Relaxed structures from a DFT study of these cases:
- a 2-atom Ir cluster on bare GaN(10-10)
- a single Ir adatom on bare GaN(10-10)
- a 3-atom Ir cluster on bare GaN(10-10)
- a 4-atom Ir cluster on bare GaN(10-10)
- a 5-atom Ir cluster on bare GaN(10-10)
- a 6-atom Ir cluster on bare GaN(10-10)

They can include metastable forms and reference structures, such as a clean host or a free molecule. Learned potentials proposed many of the starting structures, and made any amorphous part.

A slab (Ga48Ir2N48, net moment 2 μB), relaxed in rev-vdW-DF2 with the first 48 atoms held:
98
Lattice="10.8451 0 0 -4.9375 9.0948 0 0 0 27.6" pbc="T T F"
N 8.517 0.959 2
N 0.464 2.475 2
N 3.256 3.991 2
N 6.048 5.507 2
N -2.005 7.022 2
N 0.787 8.538 2
Ga 1.319 0.9 2.248
Ga 4.111 2.416 2.248
Ga 6.903 3.932 2.248
Ga -1.15 5.448 2.248
Ga 1.642 6.964 2.248
Ga 4.434 8.479 2.248
Ga 6.825 0.746 2.797
Ga -1.228 2.262 2.797
Ga 1.564 3.778 2.797
Ga 4.356 5.293 2.797
Ga -3.697 6.809 2.797
Ga -0.904 8.325 2.797
N 3.105 0.939 2.882
N 5.898 2.455 2.882
N -2.156 3.97 2.882
N 0.637 5.486 2.882
N 3.429 7.002 2.882
N -4.624 8.518 2.882
N 7.118 0.207 4.729
N -0.935 1.723 4.729
N 1.857 3.238 4.729
N 4.649 4.754 4.729
N -3.404 6.27 4.729
N -0.612 7.786 4.729
Ga -0.011 0.02 4.779
Ga 2.781 1.536 4.779
Ga 5.573 3.052 4.779
Ga -2.48 4.567 4.779
Ga 0.312 6.083 4.779
Ga 3.105 7.599 4.779
N 1.699 0.199 5.649
Ga 8.215 1.514 5.622
N 4.491 1.715 5.649
Ga 0.162 3.03 5.622
N 7.284 3.231 5.649
Ga 2.955 4.546 5.622
N -0.77 4.747 5.649
Ga 5.747 6.062 5.622
N 2.023 6.263 5.649
Ga -2.306 7.578 5.622
N 4.815 7.778 5.649
Ga 0.486 9.093 5.622
N 8.529 0.966 7.498
Ga 4.176 2.268 7.527
N 0.473 2.483 7.521
Ga 6.992 3.796 7.527
N 3.243 3.982 7.483
N 6.062 5.513 7.483
Ga 1.7 6.81 7.504
N -2.017 7.019 7.521
Ga 4.531 8.347 7.504
N 0.775 8.532 7.498
Ga 1.391 0.748 7.552
Ga -1.061 5.304 7.552
N 3.42 7.017 8.346
Ga 6.8 0.792 8.353
Ga -1.235 2.294 8.41
N 5.884 2.48 8.41
Ga 1.573 3.81 8.441
Ga 4.353 5.299 8.367
Ga 7.117 6.82 8.441
Ga -0.928 8.348 8.411
N 3.083 0.965 8.47
N -2.165 4.003 8.469
N 0.641 5.525 8.496
N 6.186 8.535 8.497
N 4.683 4.691 10.172
Ga 3.094 7.619 10.157
N 7.112 0.217 10.252
N -0.914 1.688 10.337
Ga 5.598 3.006 10.346
N -0.595 7.75 10.337
Ga 2.784 1.499 10.425
N 1.895 3.24 10.371
Ga -2.45 4.545 10.425
N 7.42 6.239 10.371
Ga 0.368 6.053 10.451
Ga 5.892 9.052 10.451
Ga 5.345 0.147 10.974
Ga 8.134 1.661 10.973
Ga 0.104 3.164 11.014
Ga -2.387 7.7 11.014
N 4.488 1.731 11.22
N 7.272 3.242 11.218
Ga 3.021 4.612 11.153
Ga 5.656 6.041 11.152
N 2.139 6.337 11.194
N 4.689 7.721 11.194
N 1.677 0.189 11.258
N -0.749 4.76 11.258
Ir 3.741 6.431 12.734
Ir 4.078 5.828 14.879

A slab (Ga48Ir3N48, net moment 3 μB), relaxed in r2SCAN+rVV10 with the first 48 atoms held:
99
Lattice="10.8451 0 0 -4.9375 9.0948 0 0 0 27.6" pbc="T T F"
N 8.517 0.959 2
N 0.464 2.475 2
N 3.256 3.991 2
N 6.048 5.507 2
N -2.005 7.022 2
N 0.787 8.538 2
Ga 1.319 0.9 2.248
Ga 4.111 2.416 2.248
Ga 6.903 3.932 2.248
Ga -1.15 5.448 2.248
Ga 1.642 6.964 2.248
Ga 4.434 8.479 2.248
Ga 6.825 0.746 2.797
Ga -1.228 2.262 2.797
Ga 1.564 3.778 2.797
Ga 4.356 5.293 2.797
Ga -3.697 6.809 2.797
Ga -0.904 8.325 2.797
N 3.105 0.939 2.882
N 5.898 2.455 2.882
N -2.156 3.97 2.882
N 0.637 5.486 2.882
N 3.429 7.002 2.882
N -4.624 8.518 2.882
N 7.118 0.207 4.729
N -0.935 1.723 4.729
N 1.857 3.238 4.729
N 4.649 4.754 4.729
N -3.404 6.27 4.729
N -0.612 7.786 4.729
Ga -0.011 0.02 4.779
Ga 2.781 1.536 4.779
Ga 5.573 3.052 4.779
Ga -2.48 4.567 4.779
Ga 0.312 6.083 4.779
Ga 3.105 7.599 4.779
N 1.699 0.199 5.649
Ga 8.215 1.514 5.622
N 4.491 1.715 5.649
Ga 0.162 3.03 5.622
N 7.284 3.231 5.649
Ga 2.955 4.546 5.622
N -0.77 4.747 5.649
Ga 5.747 6.062 5.622
N 2.023 6.263 5.649
Ga -2.306 7.578 5.622
N 4.815 7.778 5.649
Ga 0.486 9.093 5.622
N 0.463 2.477 7.444
Ga 1.388 0.772 7.476
N 8.506 0.956 7.472
Ga 4.2 2.291 7.494
Ga 6.965 3.78 7.519
N 3.265 3.998 7.472
Ga -1.073 5.306 7.511
N 6.021 5.49 7.495
Ga 1.736 6.829 7.519
N -2.005 7.022 7.489
Ga 4.491 8.336 7.494
N 0.816 8.552 7.495
Ga -1.26 2.328 8.333
Ga 1.526 3.84 8.333
Ga 7.137 6.791 8.348
Ga -0.883 8.325 8.348
Ga 6.842 0.78 8.43
N 3.117 0.931 8.358
N 8.652 4.019 8.393
Ga 4.318 5.298 8.43
N 0.616 5.545 8.393
N 6.221 8.504 8.358
N 5.864 2.467 8.462
N 3.436 7.037 8.462
Ga 10.796 0.049 10.142
Ga 2.778 1.583 10.143
N -0.934 1.725 10.096
N 1.854 3.239 10.096
N 7.13 0.18 10.329
N 4.665 4.729 10.329
N 7.448 6.215 10.281
N -0.57 7.75 10.281
Ga 5.673 3.05 10.378
Ga 8.429 4.437 10.366
Ga 0.387 5.959 10.367
Ga 3.052 7.515 10.377
Ga -2.335 7.631 10.893
Ga 5.37 0.108 10.976
N 1.708 0.182 11.003
Ga 5.684 6.166 10.975
Ga 0.162 3.03 11.089
N -0.729 4.672 11.126
Ga 8.326 1.535 11.24
N 7.341 3.137 11.188
Ga 2.877 4.464 11.24
N 2.07 6.163 11.188
N 4.421 1.728 11.257
N 4.842 7.845 11.257
Ir 1.122 1.261 12.593
Ir 9.86 0.121 12.759
Ir 3.227 2.408 12.759

A slab (Ga48Ir3N48, net moment 3 μB), relaxed in r2SCAN+rVV10 with the first 48 atoms held:
99
Lattice="10.8451 0 0 -4.9375 9.0948 0 0 0 27.6" pbc="T T F"
N 8.517 0.959 2
N 0.464 2.475 2
N 3.256 3.991 2
N 6.048 5.507 2
N -2.005 7.022 2
N 0.787 8.538 2
Ga 1.319 0.9 2.248
Ga 4.111 2.416 2.248
Ga 6.903 3.932 2.248
Ga -1.15 5.448 2.248
Ga 1.642 6.964 2.248
Ga 4.434 8.479 2.248
Ga 6.825 0.746 2.797
Ga -1.228 2.262 2.797
Ga 1.564 3.778 2.797
Ga 4.356 5.293 2.797
Ga -3.697 6.809 2.797
Ga -0.904 8.325 2.797
N 3.105 0.939 2.882
N 5.898 2.455 2.882
N -2.156 3.97 2.882
N 0.637 5.486 2.882
N 3.429 7.002 2.882
N -4.624 8.518 2.882
N 7.118 0.207 4.729
N -0.935 1.723 4.729
N 1.857 3.238 4.729
N 4.649 4.754 4.729
N -3.404 6.27 4.729
N -0.612 7.786 4.729
Ga -0.011 0.02 4.779
Ga 2.781 1.536 4.779
Ga 5.573 3.052 4.779
Ga -2.48 4.567 4.779
Ga 0.312 6.083 4.779
Ga 3.105 7.599 4.779
N 1.699 0.199 5.649
Ga 8.215 1.514 5.622
N 4.491 1.715 5.649
Ga 0.162 3.03 5.622
N 7.284 3.231 5.649
Ga 2.955 4.546 5.622
N -0.77 4.747 5.649
Ga 5.747 6.062 5.622
N 2.023 6.263 5.649
Ga -2.306 7.578 5.622
N 4.815 7.778 5.649
Ga 0.486 9.093 5.622
Ga 1.395 0.759 7.506
N 8.522 0.958 7.482
Ga 4.184 2.277 7.507
N 0.471 2.481 7.486
Ga 6.98 3.795 7.507
N 3.258 3.994 7.478
Ga -1.074 5.307 7.507
N 6.044 5.507 7.478
Ga 1.717 6.819 7.5
N -2.014 7.019 7.487
Ga 4.515 8.337 7.5
N 0.785 8.534 7.482
Ga 6.805 0.784 8.34
Ga -1.24 2.301 8.35
N 3.087 0.965 8.402
N 5.884 2.479 8.387
Ga 1.57 3.81 8.379
N -2.167 4 8.403
Ga 4.348 5.31 8.386
N 0.628 5.514 8.407
Ga 7.118 6.822 8.379
N 3.417 7.023 8.392
Ga -0.931 8.357 8.35
N 6.202 8.54 8.407
N 7.129 0.185 10.238
N 4.667 4.722 10.223
Ga 0.034 0.012 10.301
Ga 2.795 1.5 10.338
N -0.914 1.706 10.25
Ga 5.592 3.018 10.314
N 1.883 3.217 10.259
Ga -2.457 4.536 10.338
Ga 0.295 6.041 10.301
N 7.445 6.237 10.259
Ga 3.116 7.577 10.251
N -0.61 7.759 10.25
Ga 5.343 0.139 10.88
Ga 8.142 1.658 10.88
Ga 0.105 3.175 10.895
Ga -2.395 7.706 10.896
N 1.698 0.195 11.148
N 4.493 1.715 11.117
N 7.283 3.229 11.118
Ga 2.978 4.552 11.109
N -0.766 4.745 11.148
Ga 5.729 6.046 11.109
N 2 6.285 11.092
N 4.808 7.81 11.092
Ir 2.584 5.948 13.028
Ir 4.771 7.136 13.028
Ir 4.034 5.887 14.902

A slab (Ga48Ir3N48, net moment 3 μB), relaxed in PBEsol with the first 48 atoms held:
99
Lattice="10.8451 0 0 -4.9375 9.0948 0 0 0 27.6" pbc="T T F"
N 8.517 0.959 2
N 0.464 2.475 2
N 3.256 3.991 2
N 6.048 5.507 2
N -2.005 7.022 2
N 0.787 8.538 2
Ga 1.319 0.9 2.248
Ga 4.111 2.416 2.248
Ga 6.903 3.932 2.248
Ga -1.15 5.448 2.248
Ga 1.642 6.964 2.248
Ga 4.434 8.479 2.248
Ga 6.825 0.746 2.797
Ga -1.228 2.262 2.797
Ga 1.564 3.778 2.797
Ga 4.356 5.293 2.797
Ga -3.697 6.809 2.797
Ga -0.904 8.325 2.797
N 3.105 0.939 2.882
N 5.898 2.455 2.882
N -2.156 3.97 2.882
N 0.637 5.486 2.882
N 3.429 7.002 2.882
N -4.624 8.518 2.882
N 7.118 0.207 4.729
N -0.935 1.723 4.729
N 1.857 3.238 4.729
N 4.649 4.754 4.729
N -3.404 6.27 4.729
N -0.612 7.786 4.729
Ga -0.011 0.02 4.779
Ga 2.781 1.536 4.779
Ga 5.573 3.052 4.779
Ga -2.48 4.567 4.779
Ga 0.312 6.083 4.779
Ga 3.105 7.599 4.779
N 1.699 0.199 5.649
Ga 8.215 1.514 5.622
N 4.491 1.715 5.649
Ga 0.162 3.03 5.622
N 7.284 3.231 5.649
Ga 2.955 4.546 5.622
N -0.77 4.747 5.649
Ga 5.747 6.062 5.622
N 2.023 6.263 5.649
Ga -2.306 7.578 5.622
N 4.815 7.778 5.649
Ga 0.486 9.093 5.622
N 0.463 2.477 7.446
Ga 1.389 0.771 7.482
N 8.506 0.956 7.476
Ga 4.2 2.29 7.499
Ga 6.964 3.78 7.523
N 3.265 3.999 7.476
Ga -1.073 5.307 7.513
N 6.02 5.49 7.499
Ga 1.736 6.83 7.523
N -2.005 7.023 7.492
Ga 4.492 8.336 7.499
N 0.817 8.553 7.499
Ga -1.26 2.329 8.338
Ga 1.526 3.841 8.337
Ga 6.842 0.779 8.439
N 3.117 0.931 8.368
N 8.651 4.021 8.4
Ga 4.319 5.297 8.439
N 0.615 5.546 8.4
Ga 7.137 6.79 8.358
Ga -0.882 8.324 8.358
N 6.221 8.504 8.368
N 5.864 2.467 8.472
N 3.437 7.037 8.472
N -0.935 1.727 10.103
N 1.853 3.241 10.103
Ga 10.795 0.049 10.157
Ga 2.778 1.585 10.157
N 7.131 0.18 10.34
N 4.664 4.729 10.34
N 7.449 6.21 10.291
N -0.566 7.746 10.291
Ga 5.676 3.05 10.39
Ga 8.431 4.433 10.376
Ga 0.39 5.955 10.376
Ga 3.05 7.512 10.39
Ga -2.333 7.628 10.907
Ga 5.369 0.109 10.991
N 1.709 0.182 11.025
Ga 5.684 6.168 10.991
Ga 0.163 3.029 11.1
N -0.73 4.673 11.146
N 7.342 3.138 11.211
N 2.068 6.163 11.211
Ga 8.328 1.532 11.252
N 4.418 1.734 11.286
Ga 2.878 4.462 11.252
N 4.839 7.85 11.286
Ir 1.125 1.258 12.595
Ir 9.864 0.123 12.761
Ir 3.223 2.405 12.761

A slab (Ga48Ir3N48, net moment 3 μB), relaxed in rev-vdW-DF2 with the first 48 atoms held:
99
Lattice="10.8451 0 0 -4.9375 9.0948 0 0 0 27.6" pbc="T T F"
N 8.517 0.959 2
N 0.464 2.475 2
N 3.256 3.991 2
N 6.048 5.507 2
N -2.005 7.022 2
N 0.787 8.538 2
Ga 1.319 0.9 2.248
Ga 4.111 2.416 2.248
Ga 6.903 3.932 2.248
Ga -1.15 5.448 2.248
Ga 1.642 6.964 2.248
Ga 4.434 8.479 2.248
Ga 6.825 0.746 2.797
Ga -1.228 2.262 2.797
Ga 1.564 3.778 2.797
Ga 4.356 5.293 2.797
Ga -3.697 6.809 2.797
Ga -0.904 8.325 2.797
N 3.105 0.939 2.882
N 5.898 2.455 2.882
N -2.156 3.97 2.882
N 0.637 5.486 2.882
N 3.429 7.002 2.882
N -4.624 8.518 2.882
N 7.118 0.207 4.729
N -0.935 1.723 4.729
N 1.857 3.238 4.729
N 4.649 4.754 4.729
N -3.404 6.27 4.729
N -0.612 7.786 4.729
Ga -0.011 0.02 4.779
Ga 2.781 1.536 4.779
Ga 5.573 3.052 4.779
Ga -2.48 4.567 4.779
Ga 0.312 6.083 4.779
Ga 3.105 7.599 4.779
N 1.699 0.199 5.649
Ga 8.215 1.514 5.622
N 4.491 1.715 5.649
Ga 0.162 3.03 5.622
N 7.284 3.231 5.649
Ga 2.955 4.546 5.622
N -0.77 4.747 5.649
Ga 5.747 6.062 5.622
N 2.023 6.263 5.649
Ga -2.306 7.578 5.622
N 4.815 7.778 5.649
Ga 0.486 9.093 5.622
Ga 1.39 0.769 7.498
N 8.506 0.958 7.492
Ga 4.202 2.287 7.516
N 0.462 2.478 7.464
Ga 6.967 3.777 7.541
N 3.263 3.999 7.492
Ga -1.071 5.302 7.532
N 6.02 5.491 7.513
Ga 1.737 6.825 7.541
N -2.005 7.022 7.505
Ga 4.493 8.333 7.516
N 0.815 8.553 7.513
N 3.115 0.932 8.402
Ga -1.256 2.321 8.378
Ga 1.53 3.834 8.378
N 8.652 4.019 8.439
N 0.616 5.544 8.439
Ga 7.14 6.787 8.391
Ga -0.882 8.32 8.391
N 6.222 8.506 8.402
Ga 6.842 0.775 8.471
N 5.864 2.468 8.507
Ga 4.323 5.295 8.471
N 3.436 7.038 8.507
Ga 10.799 0.043 10.204
Ga 2.781 1.578 10.204
N -0.937 1.725 10.162
N 1.856 3.241 10.162
N 7.448 6.213 10.335
N -0.568 7.749 10.335
N 7.134 0.185 10.385
Ga 5.672 3.047 10.439
Ga 8.428 4.436 10.428
N 4.658 4.729 10.385
Ga 0.389 5.959 10.428
Ga 3.055 7.513 10.439
Ga -2.328 7.618 10.996
Ga 5.378 0.095 11.082
N 1.707 0.185 11.1
Ga 5.691 6.152 11.082
Ga 0.164 3.028 11.179
N -0.734 4.682 11.221
Ga 8.323 1.532 11.333
N 7.333 3.149 11.288
Ga 2.881 4.465 11.333
N 2.064 6.176 11.288
N 4.41 1.729 11.356
N 4.847 7.854 11.356
Ir 1.125 1.257 12.697
Ir 9.848 0.112 12.864
Ir 3.241 2.413 12.864

A slab (Ga48Ir3N48, net moment 3 μB), relaxed in PBEsol with the first 48 atoms held:
99
Lattice="10.8451 0 0 -4.9375 9.0948 0 0 0 27.6" pbc="T T F"
N 8.517 0.959 2
N 0.464 2.475 2
N 3.256 3.991 2
N 6.048 5.507 2
N -2.005 7.022 2
N 0.787 8.538 2
Ga 1.319 0.9 2.248
Ga 4.111 2.416 2.248
Ga 6.903 3.932 2.248
Ga -1.15 5.448 2.248
Ga 1.642 6.964 2.248
Ga 4.434 8.479 2.248
Ga 6.825 0.746 2.797
Ga -1.228 2.262 2.797
Ga 1.564 3.778 2.797
Ga 4.356 5.293 2.797
Ga -3.697 6.809 2.797
Ga -0.904 8.325 2.797
N 3.105 0.939 2.882
N 5.898 2.455 2.882
N -2.156 3.97 2.882
N 0.637 5.486 2.882
N 3.429 7.002 2.882
N -4.624 8.518 2.882
N 7.118 0.207 4.729
N -0.935 1.723 4.729
N 1.857 3.238 4.729
N 4.649 4.754 4.729
N -3.404 6.27 4.729
N -0.612 7.786 4.729
Ga -0.011 0.02 4.779
Ga 2.781 1.536 4.779
Ga 5.573 3.052 4.779
Ga -2.48 4.567 4.779
Ga 0.312 6.083 4.779
Ga 3.105 7.599 4.779
N 1.699 0.199 5.649
Ga 8.215 1.514 5.622
N 4.491 1.715 5.649
Ga 0.162 3.03 5.622
N 7.284 3.231 5.649
Ga 2.955 4.546 5.622
N -0.77 4.747 5.649
Ga 5.747 6.062 5.622
N 2.023 6.263 5.649
Ga -2.306 7.578 5.622
N 4.815 7.778 5.649
Ga 0.486 9.093 5.622
Ga 1.394 0.759 7.51
N 8.522 0.958 7.484
Ga 4.183 2.277 7.509
N 0.472 2.482 7.489
Ga 6.98 3.796 7.509
N 3.259 3.995 7.481
Ga -1.073 5.307 7.51
N 6.043 5.507 7.481
Ga 1.718 6.819 7.504
N -2.015 7.019 7.489
Ga 4.514 8.337 7.504
N 0.785 8.533 7.484
Ga 6.805 0.783 8.347
N 3.086 0.966 8.409
Ga -1.24 2.302 8.355
N 5.884 2.479 8.394
Ga 1.571 3.811 8.386
N -2.168 4.002 8.409
Ga 4.348 5.309 8.395
N 0.629 5.514 8.415
Ga 7.117 6.822 8.386
N 3.417 7.024 8.406
Ga -0.931 8.357 8.355
N 6.201 8.54 8.415
N 7.13 0.184 10.245
N 4.666 4.723 10.232
Ga 0.037 0.013 10.31
Ga 2.796 1.5 10.344
N -0.914 1.706 10.256
Ga 5.592 3.018 10.32
N 1.885 3.22 10.268
Ga -2.458 4.536 10.344
Ga 0.292 6.039 10.31
N 7.441 6.236 10.268
Ga 3.118 7.574 10.269
N -0.61 7.758 10.256
Ga 5.34 0.143 10.881
Ga 8.139 1.663 10.881
Ga 0.101 3.18 10.895
Ga -2.399 7.71 10.895
N 4.491 1.72 11.137
N 7.279 3.234 11.137
Ga 2.981 4.549 11.133
Ga 5.729 6.041 11.133
N 1.99 6.292 11.125
N 4.808 7.822 11.125
N 1.698 0.201 11.168
N -0.77 4.749 11.168
Ir 2.586 5.966 13.041
Ir 4.756 7.144 13.041
Ir 3.957 6.028 14.962

A slab (Ga48Ir3N48, net moment 3 μB), relaxed in rev-vdW-DF2 with the first 48 atoms held:
99
Lattice="10.8451 0 0 -4.9375 9.0948 0 0 0 27.6" pbc="T T F"
N 8.517 0.959 2
N 0.464 2.475 2
N 3.256 3.991 2
N 6.048 5.507 2
N -2.005 7.022 2
N 0.787 8.538 2
Ga 1.319 0.9 2.248
Ga 4.111 2.416 2.248
Ga 6.903 3.932 2.248
Ga -1.15 5.448 2.248
Ga 1.642 6.964 2.248
Ga 4.434 8.479 2.248
Ga 6.825 0.746 2.797
Ga -1.228 2.262 2.797
Ga 1.564 3.778 2.797
Ga 4.356 5.293 2.797
Ga -3.697 6.809 2.797
Ga -0.904 8.325 2.797
N 3.105 0.939 2.882
N 5.898 2.455 2.882
N -2.156 3.97 2.882
N 0.637 5.486 2.882
N 3.429 7.002 2.882
N -4.624 8.518 2.882
N 7.118 0.207 4.729
N -0.935 1.723 4.729
N 1.857 3.238 4.729
N 4.649 4.754 4.729
N -3.404 6.27 4.729
N -0.612 7.786 4.729
Ga -0.011 0.02 4.779
Ga 2.781 1.536 4.779
Ga 5.573 3.052 4.779
Ga -2.48 4.567 4.779
Ga 0.312 6.083 4.779
Ga 3.105 7.599 4.779
N 1.699 0.199 5.649
Ga 8.215 1.514 5.622
N 4.491 1.715 5.649
Ga 0.162 3.03 5.622
N 7.284 3.231 5.649
Ga 2.955 4.546 5.622
N -0.77 4.747 5.649
Ga 5.747 6.062 5.622
N 2.023 6.263 5.649
Ga -2.306 7.578 5.622
N 4.815 7.778 5.649
Ga 0.486 9.093 5.622
Ga 1.396 0.756 7.529
N 8.521 0.959 7.499
Ga 4.185 2.274 7.529
N 0.471 2.481 7.503
Ga 6.982 3.792 7.529
N 3.258 3.996 7.496
Ga -1.071 5.304 7.529
N 6.043 5.508 7.496
Ga 1.72 6.815 7.522
N -2.014 7.02 7.503
Ga 4.516 8.333 7.522
N 0.785 8.534 7.499
Ga 6.807 0.779 8.381
N 3.086 0.966 8.449
Ga -1.238 2.297 8.39
N 5.884 2.48 8.433
Ga 1.572 3.805 8.42
N -2.167 4.001 8.449
Ga 4.35 5.305 8.428
Ga 7.121 6.818 8.42
N 3.417 7.023 8.44
Ga -0.928 8.353 8.39
N 0.628 5.514 8.453
N 6.202 8.54 8.453
N 7.131 0.183 10.291
N -0.913 1.705 10.303
N 1.885 3.219 10.313
N 4.665 4.724 10.28
N 7.442 6.236 10.314
Ga 3.121 7.569 10.316
N -0.609 7.758 10.303
Ga 0.036 0.006 10.363
Ga 2.797 1.495 10.4
Ga 5.594 3.015 10.374
Ga -2.454 4.532 10.4
Ga 0.299 6.036 10.363
Ga 5.347 0.133 10.971
Ga 8.145 1.652 10.971
Ga 0.107 3.17 10.985
Ga -2.393 7.7 10.985
N 1.694 0.2 11.247
N 4.491 1.72 11.214
N 7.28 3.234 11.214
Ga 2.985 4.54 11.206
N -0.767 4.751 11.247
Ga 5.735 6.033 11.206
N 1.996 6.291 11.193
N 4.806 7.817 11.193
Ir 2.583 5.952 13.134
Ir 4.769 7.139 13.134
Ir 3.989 5.969 15.058

A slab (Ga48Ir4N48, net moment 4 μB), relaxed in r2SCAN+rVV10 with the first 48 atoms held:
100
Lattice="10.8451 0 0 -4.9375 9.0948 0 0 0 27.6" pbc="T T F"
N 8.517 0.959 2
N 0.464 2.475 2
N 3.256 3.991 2
N 6.048 5.507 2
N -2.005 7.022 2
N 0.787 8.538 2
Ga 1.319 0.9 2.248
Ga 4.111 2.416 2.248
Ga 6.903 3.932 2.248
Ga -1.15 5.448 2.248
Ga 1.642 6.964 2.248
Ga 4.434 8.479 2.248
Ga 6.825 0.746 2.797
Ga -1.228 2.262 2.797
Ga 1.564 3.778 2.797
Ga 4.356 5.293 2.797
Ga -3.697 6.809 2.797
Ga -0.904 8.325 2.797
N 3.105 0.939 2.882
N 5.898 2.455 2.882
N -2.156 3.97 2.882
N 0.637 5.486 2.882
N 3.429 7.002 2.882
N -4.624 8.518 2.882
N 7.118 0.207 4.729
N -0.935 1.723 4.729
N 1.857 3.238 4.729
N 4.649 4.754 4.729
N -3.404 6.27 4.729
N -0.612 7.786 4.729
Ga -0.011 0.02 4.779
Ga 2.781 1.536 4.779
Ga 5.573 3.052 4.779
Ga -2.48 4.567 4.779
Ga 0.312 6.083 4.779
Ga 3.105 7.599 4.779
N 1.699 0.199 5.649
Ga 8.215 1.514 5.622
N 4.491 1.715 5.649
Ga 0.162 3.03 5.622
N 7.284 3.231 5.649
Ga 2.955 4.546 5.622
N -0.77 4.747 5.649
Ga 5.747 6.062 5.622
N 2.023 6.263 5.649
Ga -2.306 7.578 5.622
N 4.815 7.778 5.649
Ga 0.486 9.093 5.622
Ga 1.405 0.754 7.505
N 8.51 0.954 7.482
Ga 4.188 2.275 7.505
N 0.472 2.478 7.482
Ga 6.968 3.804 7.49
N 3.273 4.002 7.49
Ga -1.078 5.324 7.49
N 6.055 5.515 7.479
Ga 1.718 6.823 7.505
N -2.016 7.021 7.479
Ga 4.51 8.327 7.505
N 0.769 8.53 7.49
Ga -1.237 2.28 8.336
Ga 6.799 0.762 8.351
N 3.099 0.968 8.394
N 5.898 2.485 8.409
Ga 1.565 3.809 8.351
N -2.164 3.985 8.384
Ga 4.372 5.34 8.397
N 0.61 5.502 8.409
Ga -3.719 6.851 8.41
N 3.407 7.023 8.395
Ga -0.952 8.338 8.398
N -4.643 8.552 8.372
N 7.108 0.153 10.245
N -0.918 1.691 10.227
N 1.907 3.217 10.245
Ga -2.499 4.602 10.202
N -3.406 6.275 10.233
Ga 2.807 1.47 10.323
Ga 5.52 3.019 10.285
N 4.697 4.761 10.278
Ga 0.368 6.111 10.286
Ga 3.144 7.541 10.323
N -0.644 7.75 10.278
Ga -4.906 9.036 10.294
Ga 5.322 0.109 10.901
Ga 8.195 1.514 10.915
Ga 0.176 3.047 10.915
Ga 2.919 4.691 10.901
N 1.679 0.227 11.1
N 4.499 1.71 11.142
N 7.307 3.162 11.095
N -0.724 4.688 11.094
N 2.023 6.251 11.142
N 4.801 7.809 11.099
Ga 5.731 6.186 11.246
Ga -2.4 7.659 11.247
Ir 7.356 3.979 12.891
Ir -1.435 5.091 12.89
Ir 6.271 5.895 13.624
Ir -2.451 7.044 13.625

A slab (Ga48Ir4N48, net moment 4 μB), relaxed in r2SCAN+rVV10 with the first 48 atoms held:
100
Lattice="10.8451 0 0 -4.9375 9.0948 0 0 0 27.6" pbc="T T F"
N 8.517 0.959 2
N 0.464 2.475 2
N 3.256 3.991 2
N 6.048 5.507 2
N -2.005 7.022 2
N 0.787 8.538 2
Ga 1.319 0.9 2.248
Ga 4.111 2.416 2.248
Ga 6.903 3.932 2.248
Ga -1.15 5.448 2.248
Ga 1.642 6.964 2.248
Ga 4.434 8.479 2.248
Ga 6.825 0.746 2.797
Ga -1.228 2.262 2.797
Ga 1.564 3.778 2.797
Ga 4.356 5.293 2.797
Ga -3.697 6.809 2.797
Ga -0.904 8.325 2.797
N 3.105 0.939 2.882
N 5.898 2.455 2.882
N -2.156 3.97 2.882
N 0.637 5.486 2.882
N 3.429 7.002 2.882
N -4.624 8.518 2.882
N 7.118 0.207 4.729
N -0.935 1.723 4.729
N 1.857 3.238 4.729
N 4.649 4.754 4.729
N -3.404 6.27 4.729
N -0.612 7.786 4.729
Ga -0.011 0.02 4.779
Ga 2.781 1.536 4.779
Ga 5.573 3.052 4.779
Ga -2.48 4.567 4.779
Ga 0.312 6.083 4.779
Ga 3.105 7.599 4.779
N 1.699 0.199 5.649
Ga 8.215 1.514 5.622
N 4.491 1.715 5.649
Ga 0.162 3.03 5.622
N 7.284 3.231 5.649
Ga 2.955 4.546 5.622
N -0.77 4.747 5.649
Ga 5.747 6.062 5.622
N 2.023 6.263 5.649
Ga -2.306 7.578 5.622
N 4.815 7.778 5.649
Ga 0.486 9.093 5.622
N -2.007 7.024 7.445
Ga 1.397 0.759 7.51
N 8.493 0.944 7.49
Ga 4.199 2.279 7.514
N 0.464 2.476 7.488
Ga 6.962 3.792 7.492
N 3.28 4.003 7.492
Ga -1.076 5.323 7.482
N 6.044 5.506 7.473
Ga 1.725 6.832 7.503
Ga 4.499 8.329 7.514
N 0.793 8.541 7.47
Ga 9.604 2.248 8.347
Ga 1.579 3.785 8.349
Ga -3.724 6.875 8.347
Ga -0.94 8.376 8.34
Ga 6.792 0.745 8.416
N 3.087 0.992 8.395
N 5.906 2.482 8.446
N 8.688 3.962 8.361
Ga 4.373 5.33 8.413
N 0.64 5.484 8.39
N 3.4 7.016 8.449
N 6.185 8.566 8.39
Ga -2.504 4.613 10.146
N -3.39 6.293 10.122
N -0.619 7.778 10.106
Ga 0.304 6.119 10.208
N 7.135 0.177 10.308
N 9.913 1.669 10.273
Ga 5.513 2.965 10.341
N 1.892 3.207 10.276
N 4.671 4.721 10.297
Ga 2.846 1.427 10.357
Ga 3.212 7.587 10.366
Ga 5.95 8.989 10.356
Ga 0.127 3.084 10.895
Ga 2.917 4.649 10.947
Ga 8.156 1.599 10.969
N 1.712 0.168 11.135
N -0.78 4.711 11.057
Ga -2.301 7.629 11.116
N 4.532 1.632 11.186
N 7.306 3.285 11.223
Ga 5.851 6.068 11.233
N 2.003 6.26 11.24
N 4.879 7.681 11.181
Ga 0.406 9.028 11.219
Ir 7.262 4.549 12.743
Ir -1.496 5.755 12.663
Ir 0.857 7.058 12.754
Ir -1.182 7.963 13.565
